Relaxed point defects in KCuZrS3 (P21/m)

Each is one defect in a periodic cell, named by the atoms that it adds and removes. Nearby atoms may have rearranged, and its site needn't be the most stable one. Unless it was free, the lattice is the bulk crystal's, which may come from another functional.

S in place of one Cu atom (Cu7K8S25Zr8, charge +1), relaxed in r2SCAN:
48
Lattice="-5.2541 0 -8.4903 8.47 -7.5351 0.0302 -8.47 -7.5351 -0.0302" pbc="T T T"
S -6.743 -12.206 -7.31
S -1.799 -8.474 -7.261
S -6.725 -8.437 -7.337
S 1.719 -8.424 -7.251
S -6.726 -4.706 -7.334
S -1.807 -12.211 -7.154
S -10.284 -8.441 -7.227
S -1.809 -4.633 -7.209
Zr -8.46 -10.318 -7.145
Zr 0.027 -10.335 -7.086
Zr -8.457 -6.568 -7.116
Zr -0.04 -6.526 -7.11
K -4.279 -2.874 -6.552
K -4.233 -14.063 -6.442
K -4.255 -10.321 -6.358
K -4.172 -6.59 -6.283
Cu -7.291 -8.433 -5.113
Cu -7.212 -4.713 -5.102
Cu 0.99 -8.343 -5.039
Cu 1.155 -4.727 -5.01
S -0.316 -6.497 -4.67
S -8.572 -6.558 -4.605
S -0.138 -2.766 -4.608
S -0.003 -10.339 -4.537
S -5.318 -12.189 -3.898
S -5.246 -8.472 -3.897
S 2.732 -7.494 -3.872
S -5.184 -4.768 -3.882
S 4.052 -9.048 -3.729
Cu 2.133 -10.328 -3.491
Cu -6.555 -10.33 -3.441
Cu -6.507 -6.588 -3.395
K -1.073 -12.194 -2.119
K -1.026 -8.406 -2.112
K -1.035 -4.711 -2.134
K -1.104 -0.904 -2.13
Zr 3.194 -8.394 -1.39
S -3.54 -10.331 -1.294
S 1.475 -10.299 -1.25
Zr -5.312 -8.466 -1.347
S -3.515 -6.572 -1.27
S 4.947 -6.514 -1.28
Zr -5.291 -4.7 -1.307
Zr 3.051 -4.714 -1.305
S -7.054 -6.554 -1.165
S -3.465 -2.867 -1.185
S 1.374 -2.759 -1.164
S 1.413 -6.524 -0.945

S in place of one Cu atom (Cu7K8S25Zr8, charge +2, atomic moments summing to 0.8 μB), loosely relaxed in r2SCAN:
48
Lattice="-5.2541 0 -8.4903 8.47 -7.5351 0.0302 -8.47 -7.5351 -0.0302" pbc="T T T"
S -1.857 -4.661 -7.362
S -6.747 -12.2 -7.321
S -6.719 -8.454 -7.343
S -6.679 -4.722 -7.311
S -10.28 -8.449 -7.23
S -1.764 -12.218 -7.146
Zr -8.477 -10.308 -7.12
S -1.812 -8.49 -7.124
S 1.71 -8.416 -7.137
Zr -8.461 -6.593 -7.088
Zr -0.025 -6.473 -7.141
Zr 0.084 -10.4 -7.013
K -4.256 -10.303 -6.384
K -4.239 -2.835 -6.448
K -4.191 -14.05 -6.308
K -4.118 -6.563 -6.151
Cu -7.28 -8.43 -5.12
Cu -7.198 -4.716 -5.087
Cu 1.125 -4.711 -5.051
Cu 0.744 -8.341 -5.048
S -0.489 -6.398 -4.73
S -8.56 -6.558 -4.587
S -0.146 -2.761 -4.608
S -0.048 -10.385 -4.5
S -5.22 -12.004 -4.007
S -5.25 -8.433 -3.88
S 2.301 -7.3 -3.813
S -5.164 -4.74 -3.835
S 3.692 -8.798 -3.689
Cu -6.573 -10.292 -3.42
Cu -6.513 -6.566 -3.362
Cu 2.051 -10.419 -3.346
K -1.097 -8.449 -2.187
K -1.029 -4.716 -2.156
K -1.037 -12.236 -2.102
K -1.043 -0.927 -2.123
S 1.651 -6.769 -1.866
Zr 3.329 -4.547 -1.493
Zr -5.328 -8.444 -1.369
S -3.445 -10.279 -1.328
S -3.496 -6.594 -1.251
S 4.977 -6.586 -1.281
Zr -5.298 -4.77 -1.305
S -3.38 -2.913 -1.206
S 1.449 -2.846 -1.154
S 1.49 -10.338 -1.122
Zr 3.393 -8.656 -1.081
S -7.062 -6.578 -1.127

S in place of one Zr atom (Cu8K8S25Zr7, charge -2), loosely relaxed in r2SCAN:
48
Lattice="-5.2541 0 -8.4903 8.47 -7.5351 0.0302 -8.47 -7.5351 -0.0302" pbc="T T T"
S -6.713 -12.28 -7.369
S -10.432 -8.803 -7.38
S -6.68 -8.6 -7.353
S 1.816 -8.395 -7.329
S -1.805 -4.768 -7.257
S -6.601 -4.559 -7.33
Zr -8.41 -10.259 -7.18
S -1.747 -8.491 -7.217
S -1.802 -12.063 -7.109
Zr 0.231 -10.371 -7.093
Zr -0.013 -6.559 -7.095
K -4.342 -6.627 -6.466
K -4.214 -14.145 -6.411
K -4.283 -10.34 -6.364
S -9.545 -6.407 -6.351
K -4.24 -2.879 -6.339
Cu -7.25 -8.458 -5.149
Cu 1.281 -8.442 -5.105
Cu 1.214 -4.716 -5.127
Cu -7.077 -4.611 -5.1
S 0.002 -10.323 -4.575
S -0.068 -6.595 -4.577
S -0.106 -2.821 -4.621
S -8.504 -6.432 -4.515
S -5.181 -8.509 -3.967
S -5.158 -12.279 -3.948
S 3.363 -8.48 -3.873
S -5.044 -4.681 -3.909
Cu -6.491 -10.406 -3.471
Cu -6.332 -6.567 -3.491
Cu 2.024 -6.615 -3.395
Cu 2.066 -10.336 -3.348
K -1.013 -0.951 -2.185
K -0.991 -12.201 -2.086
K -1.017 -8.484 -2.057
K -1.041 -4.759 -2.098
S -3.452 -10.411 -1.373
Zr -5.21 -8.489 -1.402
Zr -5.131 -4.793 -1.423
Zr 3.18 -4.718 -1.4
Zr 3.235 -8.505 -1.346
S -6.986 -6.583 -1.282
S -3.495 -6.629 -1.3
S 5.015 -6.603 -1.278
S -3.404 -2.829 -1.278
S 1.466 -6.634 -1.186
S 1.435 -2.878 -1.241
S 1.533 -10.407 -1.137

S in place of one Zr atom (Cu8K8S25Zr7, charge -4), relaxed in r2SCAN:
48
Lattice="-5.2541 0 -8.4903 8.47 -7.5351 0.0302 -8.47 -7.5351 -0.0302" pbc="T T T"
S -6.714 -12.301 -7.314
S -6.632 -8.675 -7.301
S -10.283 -8.588 -7.337
S -1.887 -12.028 -7.15
Zr -8.436 -10.262 -7.166
S -1.838 -8.414 -7.185
S 1.77 -8.397 -7.245
S -1.837 -4.758 -7.218
Zr -0.006 -6.598 -7.058
S -6.595 -4.413 -7.138
Zr -0.005 -10.424 -6.984
K -4.021 -14.119 -6.282
K -4.27 -10.338 -6.295
K -4.448 -6.578 -6.307
K -4.159 -2.802 -6.235
Cu -7.466 -8.396 -5.183
Cu 1.175 -4.729 -5.085
Cu 1.22 -8.434 -5.039
Cu -7.361 -4.673 -5.011
S -0.166 -2.843 -4.613
S -0.134 -10.26 -4.469
S -0.114 -6.591 -4.536
S -8.596 -6.549 -4.443
S -5.205 -12.276 -3.894
S -5.361 -8.551 -3.909
S 3.324 -8.452 -3.838
S -5.189 -4.684 -3.787
Cu -6.593 -10.421 -3.415
Cu 1.997 -10.307 -3.364
Cu -6.597 -6.563 -3.306
Cu 1.977 -6.601 -3.338
K -0.966 -4.639 -2.271
K -0.927 -12.276 -2.054
S -3.537 -7.016 -2.137
K -0.961 -0.897 -2.101
K -0.912 -8.558 -1.926
Zr -5.387 -8.611 -1.357
S -3.481 -10.466 -1.325
Zr 3.183 -8.581 -1.317
Zr 3.201 -4.788 -1.339
S 5.005 -6.615 -1.241
Zr -4.896 -4.929 -1.24
S 1.37 -2.972 -1.151
S -3.385 -2.756 -1.236
S 1.558 -10.439 -1.126
S 1.436 -6.636 -1.123
S -6.899 -6.601 -1.036
S -2.778 -6.05 -0.44

S in place of one Zr atom (Cu8K8S25Zr7, charge -1, atomic moments summing to 0.7 μB), loosely relaxed in r2SCAN:
48
Lattice="-5.2541 0 -8.4903 8.47 -7.5351 0.0302 -8.47 -7.5351 -0.0302" pbc="T T T"
S -6.721 -12.284 -7.35
S -6.66 -8.624 -7.356
S -10.389 -8.639 -7.316
S 1.817 -8.364 -7.296
S -6.497 -4.452 -7.348
Zr -8.394 -10.279 -7.164
S -1.751 -8.512 -7.199
S -1.804 -4.737 -7.231
S -1.716 -12.285 -7.099
Zr 0.258 -10.323 -7.106
Zr -0.029 -6.551 -7.071
S -8.947 -6.384 -6.759
K -4.326 -6.62 -6.458
K -4.215 -14.14 -6.367
K -4.244 -10.377 -6.344
K -4.159 -2.818 -6.262
Cu -7.256 -8.478 -5.156
Cu 1.25 -8.447 -5.072
Cu 1.202 -4.711 -5.104
Cu -7.097 -4.586 -5.131
S -8.542 -6.495 -4.719
S -0.035 -10.341 -4.594
S -0.09 -6.589 -4.564
S -0.112 -2.815 -4.608
S -5.197 -8.498 -3.96
S -5.184 -12.269 -3.919
S -5.111 -4.707 -3.918
S 3.318 -8.487 -3.841
Cu -6.42 -6.589 -3.5
Cu -6.509 -10.379 -3.435
Cu 1.993 -6.608 -3.367
Cu 2.012 -10.352 -3.323
K -1.046 -0.972 -2.163
K -1.033 -12.22 -2.135
K -1.034 -8.486 -2.073
K -1.052 -4.759 -2.091
Zr -5.192 -4.801 -1.457
Zr -5.251 -8.491 -1.417
Zr 3.166 -4.725 -1.378
S -3.482 -10.394 -1.338
Zr 3.2 -8.509 -1.327
S -7.044 -6.593 -1.292
S -3.525 -6.63 -1.309
S 4.992 -6.608 -1.256
S -3.451 -2.85 -1.261
S 1.451 -6.633 -1.156
S 1.436 -2.851 -1.193
S 1.501 -10.431 -1.102

S in place of one Zr atom (Cu8K8S25Zr7, charge -3, atomic moments summing to 0.8 μB), loosely relaxed in r2SCAN:
48
Lattice="-5.2541 0 -8.4903 8.47 -7.5351 0.0302 -8.47 -7.5351 -0.0302" pbc="T T T"
S -6.721 -12.305 -7.33
S -6.628 -8.699 -7.321
S -10.286 -8.568 -7.328
Zr -8.433 -10.279 -7.195
S -1.816 -8.426 -7.173
S 1.764 -8.411 -7.248
S -1.819 -4.759 -7.22
S -1.875 -12.052 -7.11
Zr 0.003 -6.605 -7.06
S -6.606 -4.445 -7.116
Zr 0.014 -10.432 -6.995
K -4.073 -14.115 -6.304
K -4.264 -10.335 -6.294
K -4.422 -6.584 -6.339
K -4.165 -2.803 -6.256
Cu -7.424 -8.413 -5.214
Cu 1.176 -4.72 -5.102
Cu 1.224 -8.443 -5.04
Cu -7.331 -4.679 -4.948
S -0.167 -2.815 -4.634
S -0.13 -10.294 -4.461
S -8.534 -6.574 -4.475
S -0.107 -6.596 -4.543
S -5.218 -12.264 -3.901
S -5.41 -8.509 -3.92
S 3.323 -8.461 -3.835
S -5.19 -4.666 -3.775
Cu -6.592 -10.426 -3.414
Cu 1.981 -10.284 -3.351
Cu -6.566 -6.498 -3.35
Cu 1.977 -6.602 -3.342
K -0.979 -4.643 -2.295
S -3.575 -7.01 -2.11
K -0.977 -0.908 -2.084
K -0.942 -12.269 -2.035
K -0.931 -8.544 -1.937
S -3.5 -10.46 -1.34
Zr -5.383 -8.614 -1.311
Zr 3.173 -8.583 -1.308
Zr 3.185 -4.79 -1.346
S 4.993 -6.615 -1.244
Zr -4.879 -4.915 -1.183
S 1.366 -2.95 -1.151
S -3.385 -2.752 -1.222
S 1.563 -10.449 -1.112
S -6.908 -6.592 -1.054
S 1.437 -6.639 -1.127
S -2.766 -6.06 -0.414

S in place of one Zr atom (Cu8K8S25Zr7, charge +1, atomic moments summing to 0.9 μB), loosely relaxed in r2SCAN:
48
Lattice="-5.2541 0 -8.4903 8.47 -7.5351 0.0302 -8.47 -7.5351 -0.0302" pbc="T T T"
S -6.695 -12.201 -7.363
S -6.851 -8.296 -7.371
S -6.841 -4.888 -7.368
S 1.775 -8.523 -7.334
S -10.196 -8.396 -7.254
S -8.45 -6.609 -7.347
S -1.735 -12.316 -7.222
Zr -8.46 -10.349 -7.151
S -1.761 -8.475 -7.2
S -1.765 -4.71 -7.199
Zr 0.014 -10.391 -7.122
Zr 0.068 -6.6 -7.093
K -4.222 -6.592 -6.372
K -4.217 -14.127 -6.348
K -4.167 -10.372 -6.319
K -4.163 -2.809 -6.308
Cu -7.192 -8.529 -5.099
Cu 1.249 -8.476 -5.105
Cu -7.205 -4.677 -5.092
Cu 1.251 -4.715 -5.106
S -8.444 -6.607 -4.734
S -0.051 -10.393 -4.6
S -0.059 -6.599 -4.604
S -0.049 -2.807 -4.597
S -5.176 -12.234 -3.898
S -5.139 -8.463 -3.874
S 3.292 -8.492 -3.868
S -5.142 -4.724 -3.873
Cu -6.483 -6.599 -3.505
Cu -6.471 -10.37 -3.397
Cu 1.993 -10.361 -3.37
Cu 1.985 -6.597 -3.368
K -1.078 -12.266 -2.224
K -1.048 -8.488 -2.182
K -1.048 -4.712 -2.18
K -1.079 -0.933 -2.221
Zr -5.331 -8.506 -1.351
Zr 3.185 -8.477 -1.36
Zr 3.185 -4.717 -1.36
S -3.494 -10.361 -1.293
S 4.979 -6.599 -1.258
Zr -5.332 -4.685 -1.348
S -3.49 -2.833 -1.291
S -7.054 -6.598 -1.243
S -3.46 -6.599 -1.168
S 1.422 -10.359 -1.135
S 1.448 -6.596 -1.149
S 1.423 -2.832 -1.134

K in place of one S atom (Cu8K9S23Zr8, charge +1), loosely relaxed in r2SCAN:
48
Lattice="-5.2541 0 -8.4903 8.47 -7.5351 0.0302 -8.47 -7.5351 -0.0302" pbc="T T T"
S -6.654 -8.48 -7.396
Zr -8.355 -6.592 -7.412
S -6.657 -4.699 -7.389
S -6.69 -12.205 -7.292
S 1.777 -8.519 -7.259
S -1.729 -12.334 -7.18
S -1.709 -8.479 -7.207
S -10.196 -8.388 -7.216
S -1.708 -4.707 -7.207
Zr 0.072 -10.407 -7.052
Zr -8.394 -10.313 -7.085
Zr 0.05 -6.591 -7.044
K -4.406 -14.132 -6.683
K -4.191 -6.591 -6.36
K -4.16 -10.318 -6.342
K -4.161 -2.866 -6.348
Cu -7.311 -7.995 -5.215
Cu -7.313 -5.201 -5.215
Cu 1.263 -8.559 -5.045
Cu 1.268 -4.636 -5.047
S 0.015 -10.567 -4.566
S 0.022 -6.595 -4.558
S 0.027 -2.617 -4.569
K -2.206 -14.127 -4.371
S -5.074 -12.246 -3.937
S -5.184 -8.451 -3.927
S 3.391 -8.476 -3.907
S -5.192 -4.733 -3.927
Cu -6.404 -10.359 -3.416
Cu 2.059 -10.367 -3.383
Cu -6.522 -6.597 -3.413
Cu 2.101 -6.592 -3.385
K -0.953 -8.5 -2.219
K -0.954 -4.697 -2.222
K -0.847 -12.116 -1.867
K -0.854 -1.081 -1.866
Zr -5.228 -8.497 -1.481
Zr -5.232 -4.697 -1.478
Zr 3.299 -8.479 -1.387
S -3.383 -6.593 -1.429
Zr 3.302 -4.713 -1.387
S -3.408 -10.334 -1.272
S 5.145 -6.596 -1.268
S -3.409 -2.86 -1.269
S -6.972 -6.598 -1.219
S 1.573 -6.593 -1.164
S 1.558 -10.322 -1.144
S 1.559 -2.867 -1.147

K in place of one S atom (Cu8K9S23Zr8, charge +3), loosely relaxed in r2SCAN:
48
Lattice="-5.2541 0 -8.4903 8.47 -7.5351 0.0302 -8.47 -7.5351 -0.0302" pbc="T T T"
Zr -8.397 -6.598 -7.639
S -6.68 -8.439 -7.351
S -6.714 -12.187 -7.303
S 1.756 -8.54 -7.266
S -6.686 -4.75 -7.341
S -1.735 -12.37 -7.162
S -1.728 -8.471 -7.214
S -10.205 -8.358 -7.193
S -1.727 -4.713 -7.214
Zr -8.445 -10.35 -7.112
Zr 0.021 -10.37 -7.081
Zr 0.048 -6.593 -7.04
K -4.437 -14.131 -6.786
K -4.116 -10.359 -6.353
K -4.158 -6.592 -6.378
K -4.12 -2.828 -6.353
Cu -6.944 -8.796 -5.177
Cu -6.958 -4.387 -5.168
Cu 1.251 -4.672 -5.056
Cu 1.242 -8.525 -5.049
S -0.073 -10.46 -4.552
S 0.009 -6.596 -4.565
S -0.058 -2.729 -4.557
K -2.451 -14.129 -4.326
S -5.086 -12.248 -3.934
S -5.101 -8.51 -3.921
S 3.38 -8.472 -3.904
S -5.108 -4.675 -3.921
Cu -6.414 -10.431 -3.358
Cu -6.091 -6.595 -3.402
Cu 2.091 -6.591 -3.391
Cu 2.046 -10.288 -3.323
K -0.964 -8.478 -2.203
K -0.967 -4.716 -2.211
K -0.915 -12.067 -1.866
K -0.921 -1.125 -1.87
S -3.416 -6.593 -1.514
Zr -5.297 -8.566 -1.395
Zr 3.291 -8.438 -1.382
S -7.011 -6.595 -1.356
Zr 3.289 -4.754 -1.381
Zr -5.298 -4.627 -1.397
S -3.45 -10.319 -1.269
S 5.137 -6.595 -1.268
S -3.448 -2.873 -1.267
S 1.548 -6.595 -1.168
S 1.52 -10.303 -1.117
S 1.516 -2.885 -1.123

K in place of one S atom (Cu8K9S23Zr8, charge -1), loosely relaxed in r2SCAN:
48
Lattice="-5.2541 0 -8.4903 8.47 -7.5351 0.0302 -8.47 -7.5351 -0.0302" pbc="T T T"
S -6.611 -8.459 -7.375
Zr -8.383 -6.576 -7.397
S -6.603 -4.725 -7.364
S -6.727 -12.194 -7.303
S 1.762 -8.533 -7.265
S -1.803 -12.335 -7.172
S -1.719 -8.5 -7.223
S -10.262 -8.381 -7.202
S -1.703 -4.695 -7.222
Zr 0.055 -10.519 -7.091
Zr -8.408 -10.2 -7.116
Zr 0.048 -6.614 -7.063
K -4.448 -14.123 -6.716
K -4.196 -10.317 -6.387
K -4.189 -6.59 -6.386
K -4.187 -2.868 -6.386
Cu -7.298 -8.047 -5.194
Cu -7.31 -5.139 -5.185
Cu 1.25 -8.56 -5.059
Cu 1.25 -4.632 -5.062
S 0.007 -10.566 -4.569
S 0.015 -6.597 -4.558
S 0.022 -2.621 -4.568
K -2.272 -14.133 -4.372
S -5.061 -12.242 -3.946
S 3.397 -8.487 -3.917
S -5.164 -8.436 -3.921
S -5.171 -4.745 -3.92
Cu 2.056 -10.387 -3.387
Cu -6.386 -10.348 -3.419
Cu -6.535 -6.594 -3.429
Cu 2.118 -6.591 -3.387
K -0.905 -8.492 -2.153
K -0.898 -4.71 -2.151
K -0.845 -12.114 -1.863
K -0.841 -1.077 -1.862
Zr 3.316 -8.548 -1.374
Zr -5.212 -8.406 -1.447
S -3.328 -6.591 -1.404
Zr -5.208 -4.758 -1.445
Zr 3.314 -4.671 -1.369
S -3.381 -10.323 -1.275
S 5.152 -6.6 -1.264
S -3.363 -2.863 -1.282
S 1.546 -10.332 -1.152
S -7.037 -6.59 -1.242
S 1.608 -6.594 -1.171
S 1.563 -2.856 -1.156

K in place of one S atom (Cu8K9S23Zr8, charge +2, atomic moments summing to 0.5 μB), loosely relaxed in r2SCAN:
48
Lattice="-5.2541 0 -8.4903 8.47 -7.5351 0.0302 -8.47 -7.5351 -0.0302" pbc="T T T"
Zr -8.354 -6.593 -7.459
S -6.656 -8.463 -7.366
S -6.658 -4.721 -7.358
S -6.698 -12.195 -7.303
S 1.772 -8.528 -7.268
S -1.729 -12.354 -7.175
S -1.712 -8.475 -7.213
S -10.199 -8.37 -7.209
S -1.711 -4.709 -7.212
Zr 0.052 -10.389 -7.073
Zr -8.416 -10.33 -7.103
Zr 0.053 -6.591 -7.049
K -4.417 -14.128 -6.745
K -4.136 -10.334 -6.35
K -4.165 -6.59 -6.37
K -4.141 -2.852 -6.355
Cu -7.083 -8.534 -5.154
Cu 1.258 -8.517 -5.056
Cu -7.097 -4.658 -5.147
Cu 1.264 -4.676 -5.059
S -0.04 -10.473 -4.561
S 0.007 -6.596 -4.566
S -0.031 -2.714 -4.563
K -2.334 -14.139 -4.352
S -5.079 -12.247 -3.94
S -5.14 -8.468 -3.922
S 3.387 -8.476 -3.91
S -5.148 -4.716 -3.92
Cu -6.382 -6.596 -3.486
Cu -6.404 -10.391 -3.397
Cu 2.057 -10.329 -3.363
Cu 2.093 -6.592 -3.389
K -0.958 -8.481 -2.202
K -0.963 -4.713 -2.208
K -0.892 -12.084 -1.875
K -0.896 -1.112 -1.871
Zr -5.273 -8.521 -1.439
Zr 3.293 -8.458 -1.385
S -3.414 -6.594 -1.406
Zr -5.275 -4.673 -1.438
Zr 3.293 -4.734 -1.385
S -3.435 -10.323 -1.269
S -7.011 -6.596 -1.311
S 5.145 -6.596 -1.267
S -3.435 -2.87 -1.268
S 1.558 -6.595 -1.17
S 1.537 -10.315 -1.139
S 1.537 -2.874 -1.143

K in place of one Zr atom (Cu8K9S24Zr7, charge -3), loosely relaxed in r2SCAN:
48
Lattice="-5.2541 0 -8.4903 8.47 -7.5351 0.0302 -8.47 -7.5351 -0.0302" pbc="T T T"
S -6.707 -12.329 -7.333
S -1.871 -12.012 -7.28
S -6.531 -8.801 -7.297
S -10.343 -8.705 -7.311
S 1.763 -8.392 -7.305
K -8.378 -6.591 -7.267
S -6.532 -4.381 -7.298
S -1.815 -8.426 -7.231
S -1.816 -4.757 -7.234
Zr 0.051 -10.385 -7.092
Zr -8.42 -10.331 -7.125
Zr -0.008 -6.59 -7.085
K -4.085 -14.124 -6.362
K -4.373 -6.593 -6.368
K -4.176 -10.368 -6.248
K -4.177 -2.812 -6.245
Cu -7.282 -8.544 -5.096
Cu 1.202 -8.446 -5.098
Cu -7.28 -4.653 -5.09
Cu 1.197 -4.748 -5.096
S -0.129 -10.299 -4.577
S -0.133 -6.597 -4.569
S -0.128 -2.892 -4.579
S -8.488 -6.598 -4.405
S -5.176 -12.287 -3.921
S -5.201 -8.512 -3.909
S 3.294 -8.431 -3.889
S -5.196 -4.669 -3.906
Cu -6.488 -10.411 -3.437
Cu 1.983 -10.31 -3.406
Cu 1.95 -6.593 -3.371
Cu -6.483 -6.591 -3.338
K -0.979 -12.265 -2.121
K -1.033 -8.495 -2.08
K -1.035 -4.696 -2.078
K -0.976 -0.933 -2.119
S -3.489 -6.594 -1.632
Zr -5.217 -8.453 -1.398
Zr 3.18 -8.485 -1.368
Zr -5.224 -4.733 -1.394
Zr 3.179 -4.705 -1.371
S -3.451 -10.413 -1.322
S 4.988 -6.595 -1.269
S -3.453 -2.774 -1.32
S 1.45 -10.334 -1.198
S 1.424 -6.592 -1.155
S 1.453 -2.852 -1.2
S -6.957 -6.593 -1.097

K in place of one Zr atom (Cu8K9S24Zr7, charge -2, atomic moments summing to 0.9 μB), loosely relaxed in r2SCAN:
48
Lattice="-5.2541 0 -8.4903 8.47 -7.5351 0.0302 -8.47 -7.5351 -0.0302" pbc="T T T"
S -6.709 -12.326 -7.323
S -1.858 -12.049 -7.291
S -6.508 -8.812 -7.27
S -10.318 -8.671 -7.288
S 1.756 -8.39 -7.307
K -8.311 -6.587 -7.308
S -6.518 -4.345 -7.296
S -1.815 -8.435 -7.239
S -1.807 -4.741 -7.225
Zr 0.045 -10.368 -7.135
Zr -8.401 -10.33 -7.14
Zr -0.014 -6.588 -7.086
K -4.106 -14.125 -6.365
K -4.333 -6.591 -6.382
K -4.145 -10.384 -6.246
K -4.149 -2.801 -6.231
Cu 1.19 -8.447 -5.099
Cu 1.192 -4.747 -5.084
Cu -7.28 -4.627 -5.099
Cu -7.253 -8.512 -5.035
S -0.142 -10.332 -4.604
S -0.139 -6.596 -4.564
S -0.111 -2.844 -4.575
S -8.461 -6.572 -4.424
S -5.179 -12.277 -3.911
S -5.186 -8.532 -3.889
S 3.279 -8.442 -3.89
S -5.251 -4.706 -3.924
Cu -6.492 -10.435 -3.434
Cu 1.971 -10.302 -3.408
Cu -6.47 -6.665 -3.395
Cu 1.949 -6.594 -3.373
K -1 -12.26 -2.09
K -1.044 -8.494 -2.095
K -1.043 -4.695 -2.09
K -0.997 -0.932 -2.094
S -3.519 -6.591 -1.646
Zr 3.16 -8.481 -1.371
Zr -5.239 -4.724 -1.368
Zr 3.172 -4.703 -1.357
S -3.451 -10.404 -1.31
Zr -5.221 -8.462 -1.338
S 4.973 -6.597 -1.275
S -3.47 -2.791 -1.347
S 1.436 -10.343 -1.2
S 1.418 -6.589 -1.157
S 1.449 -2.843 -1.188
S -6.971 -6.608 -1.12

Cu in place of one S atom (Cu9K8S23Zr8, charge +1), loosely relaxed in r2SCAN:
48
Lattice="-5.2541 0 -8.4903 8.47 -7.5351 0.0302 -8.47 -7.5351 -0.0302" pbc="T T T"
S -6.675 -8.477 -7.361
Zr -8.408 -6.589 -7.438
S -6.674 -4.706 -7.357
S -6.691 -12.235 -7.33
S 1.775 -8.487 -7.294
S -1.737 -12.318 -7.193
S -1.758 -8.484 -7.193
S -10.203 -8.399 -7.223
S -1.761 -4.703 -7.189
Zr -8.42 -10.361 -7.125
Zr 0.05 -10.362 -7.096
Zr 0.032 -6.589 -7.074
K -4.246 -14.129 -6.346
K -4.166 -10.374 -6.305
K -4.207 -6.591 -6.335
K -4.172 -2.81 -6.309
Cu -7.157 -8.536 -5.137
Cu 1.224 -8.5 -5.079
Cu -7.179 -4.671 -5.134
Cu 1.243 -4.7 -5.083
Cu -8.581 -6.61 -4.718
S -0.085 -10.419 -4.595
S -0.061 -6.594 -4.582
S -0.07 -2.774 -4.594
S -5.177 -12.241 -3.882
S -5.203 -8.457 -3.889
S 3.283 -8.482 -3.857
S -5.213 -4.728 -3.891
Cu -6.482 -10.376 -3.373
Cu -6.523 -6.597 -3.437
Cu 1.976 -10.352 -3.346
Cu 1.989 -6.592 -3.346
K -1.02 -8.502 -2.19
K -1.022 -4.696 -2.192
K -1.048 -12.197 -2.059
K -1.051 -1 -2.048
Zr -5.33 -8.515 -1.404
Zr 3.193 -8.467 -1.358
S -3.458 -6.595 -1.414
Zr -5.331 -4.678 -1.405
Zr 3.195 -4.726 -1.353
S -3.496 -10.341 -1.275
S 5.006 -6.596 -1.25
S -3.497 -2.849 -1.276
S -7.05 -6.595 -1.206
S 1.439 -10.354 -1.121
S 1.451 -6.593 -1.126
S 1.438 -2.836 -1.121

Cu in place of one S atom (Cu9K8S23Zr8, charge +3), loosely relaxed in r2SCAN:
48
Lattice="-5.2541 0 -8.4903 8.47 -7.5351 0.0302 -8.47 -7.5351 -0.0302" pbc="T T T"
S -6.645 -8.48 -7.359
S -6.648 -4.704 -7.36
S -6.657 -12.279 -7.31
S -1.673 -8.39 -7.301
S 1.813 -8.441 -7.285
S -1.667 -4.794 -7.3
S -1.721 -12.227 -7.216
S -10.192 -8.493 -7.246
Zr 0.106 -10.388 -7.106
Zr -8.362 -10.325 -7.137
Zr -8.397 -6.591 -7.12
Zr 0.132 -6.593 -6.882
K -4.161 -14.125 -6.594
K -4.111 -10.318 -6.29
K -4.166 -6.589 -6.28
K -4.112 -2.86 -6.294
Cu -7.218 -8.461 -5.155
Cu -7.215 -4.729 -5.155
Cu 1.353 -8.502 -5.013
Cu 1.341 -4.688 -5.01
S -0.035 -10.333 -4.605
S -8.513 -6.594 -4.629
S -0.041 -2.855 -4.606
S -0.067 -6.596 -4.507
S -5.144 -8.477 -3.901
S -5.142 -4.709 -3.901
S -5.05 -12.115 -3.802
S 3.426 -8.605 -3.771
Cu -6.579 -10.189 -3.377
Cu -6.441 -6.593 -3.43
Cu 4.057 -6.591 -3.422
Cu 1.902 -10.526 -3.349
Cu 1.703 -6.592 -3.222
K -1.086 -12.262 -2.239
K -1.081 -0.937 -2.235
K -1.096 -8.526 -2.145
K -1.096 -4.667 -2.144
Zr -5.224 -8.411 -1.405
Zr -5.225 -4.782 -1.405
S -3.498 -10.411 -1.275
Zr 2.997 -8.709 -1.258
S -3.441 -6.595 -1.31
Zr 2.993 -4.476 -1.259
S -3.502 -2.779 -1.274
S -7.009 -6.594 -1.228
S 1.366 -10.454 -1.139
S 1.364 -2.733 -1.135
S 1.558 -6.593 -1.022

Cu in place of one S atom (Cu9K8S23Zr8, charge -1, atomic moments summing to 1.2 μB), loosely relaxed in r2SCAN:
48
Lattice="-5.2541 0 -8.4903 8.47 -7.5351 0.0302 -8.47 -7.5351 -0.0302" pbc="T T T"
S -6.678 -8.491 -7.352
Zr -8.442 -6.61 -7.402
S -6.685 -4.687 -7.365
S -6.712 -12.247 -7.324
S 1.759 -8.485 -7.275
S -1.774 -12.277 -7.176
S -10.264 -8.464 -7.229
S -1.773 -8.487 -7.203
S -1.775 -4.708 -7.196
Zr 0.027 -10.4 -7.106
Zr -8.457 -10.315 -7.133
Zr 0.025 -6.585 -7.081
K -4.251 -14.132 -6.382
K -4.243 -6.595 -6.357
K -4.214 -2.827 -6.36
K -4.209 -10.362 -6.34
Cu -7.164 -8.534 -5.127
Cu 1.196 -8.502 -5.067
Cu -7.165 -4.658 -5.134
Cu 1.224 -4.704 -5.078
Cu -8.601 -6.592 -4.731
S -0.092 -10.424 -4.579
S -0.081 -6.594 -4.574
S -0.079 -2.78 -4.582
S -5.169 -12.244 -3.901
S -5.192 -8.45 -3.898
S 3.29 -8.487 -3.871
S -5.192 -4.731 -3.898
Cu -6.543 -6.591 -3.461
Cu -6.475 -10.374 -3.381
Cu 2.001 -6.597 -3.352
Cu 1.989 -10.358 -3.339
K -0.985 -8.506 -2.139
K -0.987 -4.692 -2.137
K -1.013 -12.201 -2.034
K -1.016 -0.994 -2.034
Zr 3.201 -8.512 -1.358
Zr -5.26 -8.392 -1.36
S -3.392 -6.594 -1.438
Zr -5.274 -4.783 -1.377
Zr 3.198 -4.658 -1.361
S -3.454 -10.355 -1.279
S -3.46 -2.836 -1.278
S -7.1 -6.591 -1.226
S 5.008 -6.593 -1.237
S 1.458 -10.365 -1.123
S 1.482 -6.595 -1.135
S 1.453 -2.823 -1.137
